Relaxed structures from a DFT study of these cases:
- an O vacancy with 2 N in place of 2 O beside it near the interface of amorphous Al2O3 on amorphous InGa3Zn2O8
- an O vacancy near the interface of amorphous Al2O3 on amorphous InGa3Zn2O8

They can include metastable forms and reference structures, such as a clean host or a free molecule. Learned potentials proposed many of the starting structures, and made any amorphous part.

A periodic cell (Al52Ga30In10N2O155Zn20, charge +2, net moment 2 μB), relaxed in r2SCAN:
269
Lattice="11 0 0 0 11 0 0 0 25.3497" pbc="T T T"
Ga 8.36 3.895 0.232
O 7.877 9.399 0.216
O 0.28 9.91 0.287
In 2.501 3.897 0.441
O 5.577 7.164 0.623
Zn 7.593 0.357 0.736
Zn 3.607 0.671 0.701
Ga 9.586 9.098 0.932
Ga 5.527 5.217 0.968
Ga 3.409 7.326 1.018
O 5.797 3.211 1.208
O 3.67 5.46 1.174
O 8.94 5.457 1.153
O 1.505 7.729 1.209
In 10.977 6.19 1.264
O 8.98 2.815 1.612
O 2.988 2.285 1.674
Zn 10.922 2.857 1.708
O 3.292 10.083 1.723
O 0.368 0.98 1.781
Zn 1.434 9.723 1.911
O 8.981 10.564 2.135
O 6.268 0.362 2.182
O 0.783 4.453 2.317
O 9.845 7.799 2.324
Ga 6.031 2.106 2.618
O 5.995 5.527 2.793
Zn 8.282 6.41 2.752
O 3.935 7.796 2.777
O 7.222 8.01 3.002
Ga 10.28 0.376 3.175
Zn 8.686 3.699 3.261
Ga 5.616 7.292 3.377
Ga 3.849 9.85 3.443
Ga 2.808 2.002 3.453
In 7.277 10.011 3.457
O 0.367 9.826 3.606
O 4.628 2.555 3.841
O 0.905 6.699 3.85
O 7.273 2.489 3.926
Zn 4.746 4.588 3.886
Ga 10.685 8.071 3.959
O 2.873 0.334 4.13
Ga 1.24 4.796 4.072
O 9.995 1.865 4.282
O 8.702 5.26 4.301
Zn 2.745 7.124 4.278
O 5.415 9.702 4.383
O 1.739 2.94 4.575
O 3.084 5.217 4.679
O 8.654 10.682 4.909
O 2.934 8.882 5.014
Zn 1.605 10.336 5.121
Ga 8.286 1.528 5.183
O 5.192 7.185 5.193
Ga 5.452 2.453 5.538
O 5.865 4.258 5.617
O 10.01 7.995 5.636
O 0.483 4.686 5.813
Zn 10.671 2.899 5.864
O 6.603 1.111 6.014
Ga 4.586 8.801 5.964
In 7.78 4.969 6.191
Zn 4.756 5.829 6.424
O 8.711 2.859 6.497
In 2.411 3.855 6.515
Zn 10.703 6.312 6.572
O 4.002 2.408 6.697
In 9.107 9.578 6.681
O 0.553 10.283 6.68
O 4.488 10.403 6.962
O 7.074 9.155 7.192
Ga 6.27 10.791 7.28
O 0.926 2.463 7.442
O 1.297 7.024 7.444
O 9.153 5.718 7.49
Zn 1.484 0.593 7.723
O 6.286 5.969 7.66
Ga 0.832 8.722 7.743
O 3.6 5.067 7.757
O 4.186 7.988 7.768
O 8.876 0.267 8.047
Ga 4.408 1.867 8.393
In 8.032 2.203 8.48
O 10.097 8.847 8.464
O 6.107 1.136 8.608
Ga 3.823 9.735 8.641
Zn 2.827 6.673 8.692
In 6.155 7.799 8.757
O 3.108 0.697 8.862
O 2.008 9.456 8.903
Ga 5.444 4.795 8.96
O 7.123 3.971 9.112
Ga 0.353 2.716 9.212
Zn 8.744 5.12 9.264
O 4.498 3.242 9.604
O 9.644 3.213 9.581
O 5.431 9.642 9.604
O 0.242 0.859 9.696
Ga 9.585 10.917 9.755
O 1.589 3.931 9.861
Ga 9.49 7.908 9.911
O 4.869 6.238 10.008
O 7.76 7.343 9.972
Zn 1.863 10.978 10.322
Zn 6.288 0.184 10.41
O 10.005 6.224 10.409
O 8.183 0.967 10.531
O 2.072 6.86 10.594
Ga 3.104 3.316 10.768
O 9.809 9.474 10.973
In 0.684 5.372 11.183
O 2.948 9.776 11.306
O 2.454 1.742 11.49
In 9.098 2.582 11.679
Zn 7.819 6.37 11.734
Ga 4.484 6.319 11.81
Ga 2.177 8.241 11.834
O 5.312 0.917 11.921
O 10.935 3.572 12.149
O 3.729 4.524 12.068
O 8.078 4.506 12.15
Zn 3.634 0.169 12.447
O 6.081 7.008 12.423
Ga 1.065 1.549 12.749
O 10.317 1.047 12.769
Ga 9.886 9.156 12.827
O 3.465 7.43 12.941
O 8.499 7.908 12.978
O 0.635 8.334 12.971
Ga 6.43 1.199 13.298
O 0.869 5.654 13.3
O 1.977 0.09 13.501
Ga 6.768 8.33 13.553
N 7.994 2.177 13.656
Zn 3.352 3.857 13.743
Al 8.088 4.091 13.843
Al 0.26 4.117 13.882
O 6.651 10.2 13.859
O 1.554 2.844 13.979
Al 0.759 7.098 14.271
O 9.709 10.072 14.414
Ga 9.423 1.005 14.549
O 9.663 4.2 14.629
Al 3.756 7.507 14.749
O 7.463 5.526 14.763
N 5.599 1.476 15.039
O 4.189 5.693 14.956
O 5.777 7.65 15.063
O 3.406 9.308 15.075
Al 2.036 10.49 15.129
O 2.12 6.894 15.329
O 10.348 7.308 15.277
Al 6.573 10.898 15.508
O 3.29 3.466 15.622
Al 5.85 5.808 15.594
Al 8.798 6.492 15.667
O 10.625 2.002 15.782
Al 1.529 2.533 15.85
O 0.901 4.336 15.827
Al 2.577 5.226 15.915
Al 9.957 9.033 15.901
O 8.191 0.336 16.041
O 2.353 0.97 16.046
O 8.273 8.214 16.043
O 0.7 9.685 16.031
Al 4.818 2.747 16.206
Al 9.905 3.626 16.4
O 5.877 4.144 16.418
O 5.764 9.799 16.557
Al 6.61 8.199 16.748
Al 4.094 9.347 16.721
O 8.203 2.914 16.949
O 9.06 5.234 16.923
O 4.16 7.652 17.067
O 6.728 6.376 17.154
Al 7.392 4.466 17.331
Al 8.102 1.272 17.539
O 4.396 1.979 17.692
O 2.672 5.338 17.654
O 2.97 10.205 17.651
O 1.644 2.599 17.784
Al 1.197 9.649 17.768
Al 2.779 1.035 17.933
O 10.284 9.152 18.13
O 10.438 3.507 18.198
Al 2.961 7.016 18.186
O 6.64 0.654 18.322
O 1.497 7.99 18.25
Al 1.309 4.367 18.399
O 6.952 8.552 18.461
O 1.013 0.246 18.591
O 9.483 0.874 18.555
Al 0.044 1.845 18.587
O 0.228 5.76 18.603
Al 7.351 6.849 18.933
Al 9.565 5.094 18.964
Al 10.85 7.47 18.968
O 7.604 4.809 19.066
O 9.095 6.893 19.097
Al 5.231 1.589 19.234
Al 6.489 10.095 19.354
Al 9.563 10.273 19.371
O 3.5 0.949 19.685
O 4.861 9.357 19.71
O 3.558 6.82 19.815
O 6.065 2.934 20.147
O 1.994 4.262 20.106
O 6.067 6.464 20.103
O 8.051 10.076 20.239
O 0.595 1.922 20.28
Al 1.105 0.166 20.496
Al 6.253 4.717 20.533
O 5.822 0.48 20.62
O 2.223 9.754 20.61
O 9.888 4.717 20.679
O 0.283 7.514 20.695
Al 4.982 7.814 20.657
Al 3.896 10.501 20.703
O 10.549 10.348 20.794
Al 3.039 5.513 20.859
Al 1.415 3.047 21.29
O 4.477 4.635 21.423
Al 6.678 1.826 21.501
Al 0.135 5.841 21.56
Al 1.82 8.174 21.561
O 6.361 8.584 21.652
O 3.696 8.205 21.917
Al 7.728 9.618 21.925
O 8.356 2.369 21.963
O 7.29 4.899 22.033
O 1.893 6.277 21.95
Al 8.973 4.222 22.147
O 1.124 0.42 22.289
O 2.793 2.462 22.281
O 0.507 4.005 22.416
O 4.027 10.946 22.502
Al 10.733 10.209 22.619
Al 4.231 3.409 22.685
O 9.204 9.08 22.736
O 7.207 0.142 22.849
O 9.861 6.036 22.784
O 5.717 2.466 22.856
Al 2.59 0.835 23.073
O 0.914 8.848 23.055
O 5.116 6.446 23.395
Al 8.57 1.433 23.483
Al 6.695 5.78 23.455
Al 4.292 7.965 23.529
Al 5.486 10.856 23.549
Al 9.345 7.49 23.56
O 10.048 0.509 23.888
O 9.326 3.734 23.942
O 7.67 7.139 24.042
Al 0.091 3.979 24.094
O 5.494 9.177 24.135
O 4.119 3.533 24.44
O 2.166 0.556 24.721
O 2.96 8.03 24.66
Al 5.764 2.623 24.781
O 6.696 4.594 24.821
Al 1.128 8.403 24.803
O 5.17 0.898 24.922
O 7.585 1.941 24.879
O 0.966 5.187 25.009
O 10.349 7.712 25.002
O 0.575 2.609 25.102
Al 6.677 8.222 25.075
Al 0.46 0.764 25.254

A periodic cell (Al52Ga30In10N2O155Zn20, charge -1, net moment 1 μB), relaxed in r2SCAN:
269
Lattice="11 0 0 0 11 0 0 0 25.3497" pbc="T T T"
Ga 8.359 3.896 0.229
O 7.859 9.362 0.237
O 0.278 9.897 0.281
In 2.503 3.894 0.427
Zn 7.562 0.318 0.711
Zn 3.595 0.68 0.683
O 5.627 7.184 0.776
Ga 9.58 9.079 0.934
Ga 5.534 5.221 0.957
Ga 3.411 7.329 1.006
O 5.771 3.178 1.202
O 3.676 5.461 1.153
O 8.939 5.454 1.168
O 1.497 7.72 1.203
In 10.971 6.179 1.26
O 8.973 2.812 1.609
O 2.975 2.29 1.68
Zn 10.92 2.854 1.7
O 3.285 10.096 1.716
O 0.349 0.971 1.767
Zn 1.431 9.722 1.901
O 8.983 10.549 2.132
O 6.271 0.34 2.177
O 0.772 4.452 2.334
O 9.864 7.791 2.341
Ga 6.04 2.085 2.614
O 6.006 5.484 2.796
Zn 8.303 6.395 2.783
O 3.917 7.813 2.769
O 7.261 7.987 3.119
Ga 10.278 0.368 3.179
Zn 8.698 3.671 3.277
Ga 5.617 7.272 3.285
Ga 3.846 9.848 3.435
Ga 2.822 2.009 3.462
In 7.289 10.005 3.47
O 0.385 9.83 3.612
O 7.288 2.443 3.926
O 4.65 2.525 3.862
Zn 4.78 4.559 3.912
O 0.959 6.709 3.869
Ga 10.726 8.066 3.966
O 2.868 0.335 4.116
Ga 1.267 4.801 4.083
O 10.018 1.871 4.282
O 8.724 5.231 4.313
Zn 2.808 7.12 4.324
O 5.416 9.756 4.378
O 1.755 2.938 4.589
O 3.109 5.196 4.666
O 8.7 10.68 4.894
O 2.954 8.903 5.026
O 5.146 7.205 5.126
Zn 1.623 10.348 5.141
Ga 8.316 1.519 5.203
Ga 5.49 2.427 5.563
O 5.913 4.236 5.619
O 10.063 7.999 5.647
O 0.531 4.706 5.83
Zn 10.698 2.919 5.89
Ga 4.628 8.841 5.954
O 6.652 1.102 6.067
In 7.822 4.978 6.228
Zn 4.818 5.846 6.388
O 8.749 2.863 6.491
In 2.443 3.853 6.543
Zn 10.776 6.336 6.627
O 4.046 2.418 6.729
In 9.156 9.58 6.68
O 0.624 10.29 6.725
O 4.541 10.437 6.971
O 7.12 9.16 7.176
Ga 6.319 10.795 7.383
O 0.953 2.484 7.463
O 9.216 5.721 7.492
O 1.365 7.057 7.51
O 6.334 6.007 7.617
O 3.66 5.085 7.725
Zn 1.488 0.616 7.814
O 4.241 8.04 7.758
Ga 0.909 8.757 7.822
O 8.918 0.271 8.014
Ga 4.459 1.915 8.445
In 8.065 2.206 8.484
O 10.151 8.896 8.48
O 6.147 1.176 8.66
Zn 2.953 6.708 8.7
In 6.208 7.815 8.747
Ga 3.882 9.783 8.663
O 3.168 0.724 8.885
Ga 5.48 4.821 8.931
O 2.077 9.479 9.002
O 7.157 4.001 9.058
Ga 0.393 2.749 9.264
Zn 8.826 5.129 9.278
O 9.662 3.217 9.533
O 4.52 3.293 9.646
O 5.541 9.715 9.562
O 0.318 0.856 9.675
Ga 9.648 10.919 9.732
O 1.674 3.962 9.81
O 4.898 6.288 9.933
O 7.836 7.3 9.919
Ga 9.551 7.917 9.914
O 10.205 6.266 10.262
Zn 2.021 0.087 10.436
O 8.245 0.972 10.476
Zn 6.311 0.254 10.569
O 2.318 6.935 10.687
Ga 3.127 3.324 10.843
O 9.814 9.479 10.972
In 0.846 5.445 11.133
O 3.114 9.864 11.407
O 2.419 1.776 11.536
In 9.081 2.572 11.669
Ga 4.324 6.391 11.724
Zn 7.738 6.389 11.684
O 10.937 3.614 11.95
Ga 2.253 8.377 11.938
O 5.336 1.111 11.964
O 3.565 4.649 12.062
O 8.181 4.601 12.091
O 5.992 6.962 12.345
Zn 3.823 0.182 12.716
O 10.314 1.085 12.782
Ga 1.091 1.51 12.849
Ga 9.833 9.121 12.82
O 8.47 7.852 12.931
O 3.466 7.48 13.034
O 0.641 8.349 12.962
O 0.82 5.664 13.247
Ga 6.112 2.006 13.412
O 2.004 0.058 13.537
Ga 6.688 8.247 13.497
N 7.989 2.319 13.578
Al 0.18 4.098 13.635
O 6.505 10.016 13.707
Zn 4.087 3.948 13.783
Al 8.144 4.181 13.79
O 1.341 2.863 14.053
Al 0.776 7.078 14.244
O 9.686 10.066 14.379
Ga 9.311 1.046 14.52
O 9.727 4.277 14.607
O 7.477 5.539 14.759
Al 3.76 7.488 14.847
N 5.316 1.375 14.979
O 4.214 5.657 14.971
O 5.778 7.587 15.074
O 3.361 9.294 15.104
O 10.352 7.291 15.228
Al 2.01 10.478 15.176
Al 6.391 10.903 15.218
O 2.107 6.803 15.322
O 3.24 3.447 15.581
Al 5.867 5.775 15.625
Al 8.82 6.461 15.664
O 10.528 1.972 15.82
Al 9.947 9.008 15.828
O 8.026 0.352 15.875
Al 1.463 2.531 15.854
Al 2.574 5.136 15.912
O 0.66 9.651 16.044
O 2.247 0.958 16.082
O 8.309 8.18 16.055
Al 4.76 2.653 16.167
O 0.871 4.294 16.175
Al 9.918 3.619 16.403
O 5.838 4.104 16.436
O 5.768 9.806 16.469
Al 6.63 8.229 16.693
Al 4.103 9.384 16.726
O 8.178 2.88 16.924
O 9.032 5.203 16.923
O 4.11 7.661 17.005
O 6.716 6.371 17.159
Al 7.365 4.402 17.332
Al 8.027 1.209 17.426
O 4.337 1.97 17.71
O 2.715 5.329 17.655
O 2.931 10.197 17.651
O 1.591 2.534 17.842
Al 1.158 9.618 17.787
Al 2.726 1.028 17.944
O 10.359 3.473 18.24
Al 1.249 4.359 18.24
Al 2.953 7.005 18.163
O 1.48 7.959 18.246
O 10.278 9.113 18.186
O 6.603 0.637 18.327
O 6.927 8.557 18.426
O 9.421 0.816 18.474
O 0.956 0.203 18.621
Al 10.984 1.817 18.585
O 0.184 5.746 18.592
Al 7.319 6.847 18.896
Al 9.533 5.062 18.968
Al 10.819 7.447 18.971
O 7.574 4.769 19.064
O 9.056 6.865 19.109
Al 5.197 1.565 19.222
Al 6.463 10.085 19.347
Al 9.529 10.258 19.364
O 3.46 0.922 19.704
O 4.828 9.356 19.679
O 3.545 6.832 19.801
O 1.941 4.261 20.048
O 6.028 2.925 20.139
O 6.046 6.455 20.078
O 8.023 10.057 20.234
O 0.526 1.89 20.299
Al 1.062 0.145 20.501
Al 6.229 4.714 20.505
O 5.801 0.476 20.632
O 2.178 9.729 20.611
O 9.852 4.703 20.695
O 0.26 7.496 20.695
Al 4.993 7.831 20.659
Al 3.856 10.461 20.694
Al 3.007 5.494 20.796
O 10.498 10.346 20.808
Al 1.389 3.052 21.231
O 4.443 4.621 21.39
Al 6.638 1.836 21.479
Al 0.124 5.824 21.541
Al 1.809 8.139 21.543
O 6.324 8.542 21.685
O 1.886 6.246 21.932
O 3.675 8.205 21.909
Al 7.679 9.551 21.9
O 8.319 2.341 21.983
O 7.256 4.886 22.031
Al 8.938 4.209 22.152
O 1.098 0.38 22.303
O 2.763 2.453 22.251
O 0.504 3.988 22.405
O 4 10.927 22.502
Al 10.703 10.17 22.61
Al 4.201 3.408 22.66
O 9.172 9.05 22.738
O 5.696 2.472 22.85
O 9.868 6.032 22.789
O 7.184 0.079 22.873
Al 2.568 0.831 23.053
O 0.889 8.813 23.052
Al 8.508 1.34 23.463
Al 6.644 5.767 23.451
O 5.067 6.381 23.493
Al 4.286 7.909 23.502
Al 5.457 10.791 23.543
Al 9.318 7.468 23.563
O 10.016 0.475 23.892
O 9.313 3.772 23.946
Al 0.078 3.979 24.074
O 7.65 7.1 24.066
O 5.441 9.14 24.191
O 4.09 3.492 24.426
O 2.151 0.574 24.712
O 2.949 8.012 24.651
Al 5.75 2.599 24.765
O 6.689 4.571 24.831
Al 1.12 8.383 24.793
O 5.166 0.869 24.907
O 7.577 1.913 24.87
O 0.961 5.173 25.011
O 10.329 7.7 25.01
O 0.545 2.605 25.094
Al 6.647 8.185 25.089
Al 0.436 0.756 25.235

A periodic cell (Al52Ga30In10N2O155Zn20, charge +4), relaxed in r2SCAN:
269
Lattice="11 0 0 0 11 0 0 0 25.3497" pbc="T T T"
Ga 8.384 3.877 0.215
O 7.883 9.398 0.22
O 0.301 9.928 0.294
In 2.534 3.904 0.422
Zn 7.497 0.327 0.684
Zn 3.645 0.678 0.653
O 5.647 7.19 0.726
Ga 5.562 5.219 0.935
Ga 9.598 9.116 0.922
Ga 3.456 7.331 0.988
O 8.967 5.445 1.139
O 5.818 3.18 1.2
O 3.708 5.465 1.167
In 10.992 6.201 1.221
O 1.539 7.73 1.205
O 8.973 2.808 1.637
O 0.397 1.033 1.75
O 3.017 2.286 1.656
Zn 10.911 2.907 1.658
O 3.301 10.141 1.746
Zn 1.464 9.678 1.898
O 6.239 0.319 2.195
O 8.962 10.551 2.178
O 0.798 4.476 2.299
O 9.85 7.8 2.309
Ga 5.976 2.066 2.604
Zn 8.31 6.417 2.707
O 6.015 5.454 2.781
O 3.952 7.831 2.759
Ga 10.312 0.403 3.084
O 7.249 7.985 3.127
Zn 8.578 3.691 3.238
Ga 5.626 7.225 3.274
Ga 2.759 1.976 3.414
Ga 3.858 9.898 3.456
In 7.268 9.99 3.473
O 0.341 9.826 3.569
O 4.585 2.522 3.843
Zn 4.693 4.563 3.825
O 0.864 6.705 3.903
O 7.189 2.42 3.981
Ga 10.646 8.085 3.961
Ga 1.209 4.803 4.059
O 2.835 0.342 4.173
Zn 2.731 7.115 4.178
O 9.961 1.761 4.304
O 8.686 5.24 4.276
O 5.391 9.84 4.497
O 1.688 2.913 4.55
O 3.055 5.202 4.654
O 2.892 8.867 4.974
O 5.195 7.165 5.116
Zn 1.537 10.295 5.073
O 8.453 10.649 5.106
Ga 8.268 1.504 5.188
Ga 5.423 2.459 5.525
O 5.806 4.256 5.601
O 10.03 8.044 5.679
Zn 10.649 2.869 5.808
O 0.464 4.653 5.811
Ga 4.54 8.751 5.879
In 7.726 4.992 6.118
O 6.619 1.268 6.312
Zn 4.681 5.834 6.369
O 8.712 2.861 6.472
In 2.372 3.777 6.461
Zn 10.678 6.287 6.512
O 3.954 2.303 6.689
O 0.496 10.278 6.668
In 9.03 9.558 6.796
O 4.313 10.342 7.052
Ga 6.1 10.763 7.247
O 6.99 9.181 7.312
O 0.808 2.373 7.432
O 9.088 5.77 7.435
Zn 1.606 0.573 7.516
O 1.259 6.975 7.476
O 6.249 5.889 7.635
O 4.146 7.802 7.6
O 3.568 4.95 7.719
Ga 0.746 8.672 7.668
In 7.865 2.14 8.316
O 8.823 0.262 8.444
Ga 4.28 1.812 8.417
O 10.061 8.741 8.476
Ga 3.713 9.357 8.555
Zn 2.731 6.473 8.688
In 6.138 7.674 8.714
O 5.921 0.939 8.76
O 1.934 9.51 8.797
Ga 5.37 4.722 8.882
O 2.739 1.057 9.013
O 7.068 3.88 9.105
Zn 8.745 4.973 9.093
Ga 0.319 2.594 9.21
O 9.564 3.1 9.516
O 4.495 3.193 9.621
O 5.124 9.268 9.707
O 1.483 3.898 9.85
O 4.708 6.16 9.92
Ga 9.417 7.853 9.916
O 7.666 7.437 10.064
Zn 1.695 10.873 10.225
Ga 9.424 10.971 10.157
O 0.087 0.986 10.341
Zn 5.638 10.921 10.389
O 9.798 6.096 10.482
O 1.856 6.878 10.561
Ga 3.041 3.33 10.691
O 9.77 9.393 11.086
O 8.023 0.875 11.177
In 0.6 5.344 11.208
O 2.748 9.796 11.331
In 9.124 2.679 11.577
Zn 7.932 6.152 11.633
Ga 4.452 6.186 11.748
Ga 2.089 8.201 11.839
O 2.6 1.965 11.871
O 5.244 0.577 12.08
O 10.97 3.464 12.138
O 3.531 4.551 12.051
O 7.99 4.25 12.292
O 6.132 6.647 12.341
Zn 3.439 0.15 12.529
Ga 0.851 1.583 12.652
Ga 6.919 0.693 12.786
O 3.522 7.451 12.786
Ga 9.852 8.987 12.926
O 8.558 7.666 13.005
O 10.02 1.232 13.11
O 0.595 8.27 13.06
O 0.439 5.64 13.332
Ga 6.779 8.028 13.365
O 1.676 0.073 13.47
Zn 3.138 3.356 13.485
O 7.043 9.982 13.633
Al 0.118 4.045 13.963
Al 7.904 4.093 14.016
N 6.732 2.368 14.095
O 1.327 2.728 14.061
Al 0.593 7.034 14.364
Al 3.754 7.538 14.566
O 9.733 9.921 14.565
N 5.713 2.1 14.722
O 9.496 3.704 14.65
O 7.489 5.628 14.77
Ga 9.86 0.809 14.896
O 5.757 7.696 14.898
O 4.211 5.804 14.99
O 3.433 9.353 14.951
Al 2.051 10.543 15.087
O 2.112 6.923 15.183
Al 7.45 10.031 15.363
O 3.278 3.515 15.455
O 10.261 7.296 15.514
Al 5.861 5.929 15.574
O 0.861 4.382 15.758
Al 2.61 5.267 15.777
O 8.278 0.477 15.91
Al 1.57 2.581 15.881
Al 8.599 6.63 15.938
O 2.439 1.028 15.97
O 10.757 1.912 16.12
O 8.177 8.516 16.078
O 0.801 9.735 16.06
Al 4.812 3 16.191
Al 10.136 8.992 16.153
O 5.965 9.88 16.326
Al 9.842 3.553 16.486
O 5.868 4.354 16.529
Al 4.263 9.542 16.518
O 9.049 5.17 16.887
O 8.12 2.878 17.01
O 6.947 6.527 17.049
Al 6.384 8.245 16.993
O 4.469 7.86 17.129
Al 7.408 4.456 17.418
O 2.792 5.431 17.526
O 3.125 10.283 17.534
Al 8.054 1.216 17.551
O 4.532 2.021 17.573
O 1.762 2.699 17.749
Al 1.413 9.705 17.773
Al 2.893 1.101 17.876
Al 3.158 7.094 18.137
O 10.357 9.148 18.061
O 10.426 3.501 18.21
O 1.647 8.02 18.169
O 6.663 0.569 18.366
Al 1.484 4.441 18.378
O 1.125 0.297 18.521
O 9.53 0.834 18.453
Al 0.088 1.851 18.49
O 0.325 5.762 18.508
O 7.007 8.572 18.591
Al 9.674 5.099 18.947
Al 0.002 7.464 18.922
O 9.224 6.922 18.991
O 7.66 4.915 19.09
Al 7.481 6.894 19.072
Al 5.328 1.591 19.188
Al 9.626 10.287 19.346
O 3.595 1.015 19.596
O 4.826 9.413 19.639
Al 6.52 10.065 19.589
O 3.649 6.833 19.776
O 6.153 2.963 20.092
O 2.079 4.317 20.081
O 6.124 6.505 20.139
O 0.654 1.96 20.197
O 8.169 10.206 20.27
Al 1.154 0.218 20.461
O 2.271 9.813 20.549
Al 6.269 4.746 20.567
O 0.392 7.527 20.637
Al 5.045 7.906 20.64
O 5.849 0.526 20.656
O 9.953 4.779 20.663
O 10.646 10.335 20.736
Al 3.939 10.563 20.664
Al 3.119 5.566 20.868
Al 1.458 3.08 21.241
O 4.533 4.634 21.395
Al 6.732 1.877 21.489
Al 1.891 8.221 21.541
O 6.432 8.774 21.457
Al 0.215 5.876 21.566
O 3.744 8.248 21.887
Al 7.811 9.668 21.929
O 8.412 2.393 21.959
O 7.343 4.918 22.032
O 1.966 6.309 21.959
Al 9.031 4.257 22.137
O 1.154 0.473 22.247
O 2.831 2.49 22.238
O 0.551 4.029 22.383
O 4.051 10.981 22.475
Al 10.793 10.232 22.584
Al 4.267 3.427 22.674
O 9.276 9.095 22.722
O 5.765 2.505 22.841
O 9.924 6.073 22.767
O 7.264 0.159 22.874
Al 2.62 0.869 23.045
O 0.977 8.887 23.033
O 5.139 6.429 23.397
Al 8.608 1.435 23.473
Al 6.706 5.785 23.453
Al 4.316 7.93 23.498
Al 5.519 10.831 23.507
Al 9.372 7.506 23.553
O 10.099 0.522 23.864
O 9.371 3.778 23.934
O 7.697 7.148 24.025
Al 0.135 4.003 24.066
O 5.515 9.157 24.101
O 4.141 3.505 24.431
O 2.991 8.039 24.648
O 2.196 0.57 24.691
Al 5.802 2.621 24.761
O 6.72 4.589 24.821
Al 1.162 8.421 24.784
O 5.246 0.873 24.905
O 7.635 1.961 24.875
O 1.012 5.205 24.988
O 10.382 7.734 24.991
O 0.606 2.632 25.081
Al 6.682 8.21 25.062
Al 0.492 0.782 25.226
